Relaxed structures: Pnna GeAsSe(001) on P43212 ZnP2(001)

1 cell of GeAsSe(001) on 2 of ZnP2(001), with [100] along [100]; the film is strained by −1.1% and −1.1% in the plane and +1.3% along its normal. The learned potential PET-MAD placed the film on the substrate, for up to three pairs of terminations. DFT then relaxed up to 6 Å on each side of the interface, with the rest of the substrate held and the rest of the film rigid, and the same atoms of each slab alone.

The interface (16 As, 16 Ge, 32 P, 16 Se and 16 Zn atoms), relaxed in r2SCAN+rVV10:
96
Lattice="5.0366 0 0 0 10.0732 0 0 0 53.76" pbc="T T F"
P 3.63 1.012 6.764
P 3.63 6.048 6.764
Zn 2.032 4.403 7.172
Zn 2.032 9.44 7.172
P 2.632 2.392 8.114
P 2.632 7.429 8.114
P 0.034 0.035 8.159
P 0.034 5.072 8.159
P 0.971 1.59 9.357
P 0.971 6.626 9.357
Zn 4.339 3.268 9.504
Zn 4.339 8.305 9.504
Zn 1.743 0.681 11.356
Zn 1.743 5.718 11.356
P 3.431 4.037 11.51
P 3.431 9.074 11.51
P 2.56 2.422 12.739
P 4.995 4.94 12.704
P 2.56 7.459 12.739
P 4.995 9.977 12.704
P 4.124 1.519 13.933
P 4.124 6.556 13.933
Zn 0.775 3.2 14.087
Zn 0.775 8.236 14.087
Zn 3.2 0.775 15.948
Zn 3.2 5.811 15.948
P 1.519 4.124 16.102
P 1.519 9.161 16.102
P 2.422 2.56 17.296
P 4.94 4.995 17.331
P 2.422 7.597 17.296
P 4.94 10.032 17.331
P 4.039 3.427 18.532
P 4.042 8.459 18.526
Zn 0.683 1.743 18.673
Zn 0.685 6.774 18.677
Zn 3.279 4.341 20.542
Zn 3.273 9.376 20.526
P 1.596 0.986 20.682
P 1.581 6.013 20.692
P 0.039 0.047 21.865
P 2.418 2.626 21.93
P 0.037 5.075 21.902
P 2.41 7.661 21.919
Zn 4.39 1.991 22.97
Zn 4.359 7.018 22.995
P 0.99 8.651 23.215
P 1.02 3.618 23.252
Se 0.32 0.556 25.604
Se 3.57 3.651 25.661
As 2.841 7.934 25.808
As 1.065 6.222 25.85
Ge 4.502 2.101 27.167
Ge 1.763 9.631 27.224
Ge 2.151 4.594 27.318
Ge 4.468 7.113 27.471
As 2.835 1.18 28.716
As 1.107 2.939 28.779
Se 0.394 8.693 28.924
Se 3.571 5.539 28.975
Se 1.064 5.552 31.622
Se 2.878 8.646 31.626
As 0.315 1.176 31.825
As 3.613 2.943 31.832
Ge 1.966 7.098 33.146
Ge 4.699 4.584 33.281
Ge 4.265 9.623 33.291
Ge 1.961 2.057 33.429
As 3.616 6.215 34.748
As 0.311 7.981 34.743
Se 1.049 3.606 34.944
Se 2.865 0.513 34.953
Se 0.337 0.512 37.626
Se 3.556 3.608 37.635
As 1.084 6.218 37.832
As 2.82 7.983 37.831
Ge 4.468 2.058 39.149
Ge 2.171 4.593 39.3
Ge 1.737 9.62 39.288
Ge 4.473 7.102 39.432
As 1.086 2.946 40.742
As 2.82 1.178 40.752
Se 3.569 5.559 40.959
Se 0.351 8.646 40.954
Se 1.07 5.502 43.633
Se 2.861 8.668 43.639
As 0.319 1.177 43.903
As 3.609 2.924 43.899
Ge 1.963 7.083 45.121
Ge 4.713 4.573 45.316
Ge 4.256 9.596 45.321
Ge 1.967 2.05 45.51
As 3.607 6.224 46.742
As 0.324 7.947 46.745
Se 2.88 0.485 47.003
Se 1.048 3.615 47.002

The strained slab of Pnna GeAsSe(001) alone (16 As, 16 Ge and 16 Se atoms), relaxed in r2SCAN+rVV10:
48
Lattice="5.0366 0 0 0 10.0732 0 0 0 34.56" pbc="T T F"
Se 0.349 0.501 6.574
Se 3.551 3.659 6.573
As 1.073 6.258 6.836
As 2.828 7.977 6.837
Ge 4.469 2.081 8.055
Ge 2.166 4.602 8.253
Ge 1.736 9.632 8.254
Ge 4.47 7.117 8.457
As 2.827 1.218 9.673
As 1.075 2.944 9.673
Se 3.562 5.531 9.935
Se 0.343 8.701 9.936
Se 1.054 5.563 12.615
Se 2.867 8.657 12.619
As 0.304 1.188 12.817
As 3.602 2.954 12.824
Ge 1.955 7.109 14.138
Ge 4.688 4.596 14.273
Ge 4.254 9.634 14.284
Ge 1.95 2.069 14.422
As 3.605 6.226 15.74
As 0.3 7.992 15.736
Se 2.854 0.525 15.946
Se 1.038 3.618 15.937
Se 0.326 0.524 18.619
Se 3.545 3.619 18.627
As 1.073 6.23 18.824
As 2.809 7.995 18.824
Ge 4.458 2.07 20.141
Ge 2.16 4.604 20.292
Ge 1.726 9.632 20.28
Ge 4.462 7.114 20.424
As 2.809 1.19 21.744
As 1.075 2.957 21.735
Se 0.34 8.658 21.946
Se 3.558 5.57 21.952
Se 1.059 5.514 24.625
Se 2.85 8.679 24.632
As 0.308 1.189 24.896
As 3.598 2.935 24.892
Ge 1.952 7.094 26.113
Ge 4.702 4.585 26.309
Ge 4.245 9.607 26.314
Ge 1.956 2.061 26.502
As 3.596 6.236 27.734
As 0.313 7.959 27.738
Se 2.869 0.496 27.995
Se 1.037 3.626 27.994
